Relaxed crystal structures

Mn4N3 (Pm-3m), relaxed in r2SCAN:
{"group": "Pm-3m", "cell": {"a": 4.139}, "sites": [["Mn", "1a", 0, 0, 0], ["Mn", "3c", 0, 0.5, 0.5], ["N", "3d", 0.5, 0, 0]]}

Mn3BiN (P-4m2), relaxed in r2SCAN:
{"group": "P-4m2", "cell": {"a": 4.205, "c": 4.434}, "sites": [["Mn", "1a", 0, 0, 0], ["Mn", "2g", 0, 0.5, 0.4814], ["Bi", "1b", 0.5, 0.5, 0], ["N", "1d", 0, 0, 0.5]]}

Mn3IrN (P-4m2), relaxed in PBE:
{"group": "P-4m2", "cell": {"a": 3.86, "c": 3.852}, "sites": [["Mn", "1a", 0, 0, 0], ["Mn", "2g", 0, 0.5, 0.4701], ["Ir", "1b", 0.5, 0.5, 0], ["N", "1d", 0, 0, 0.5]]}
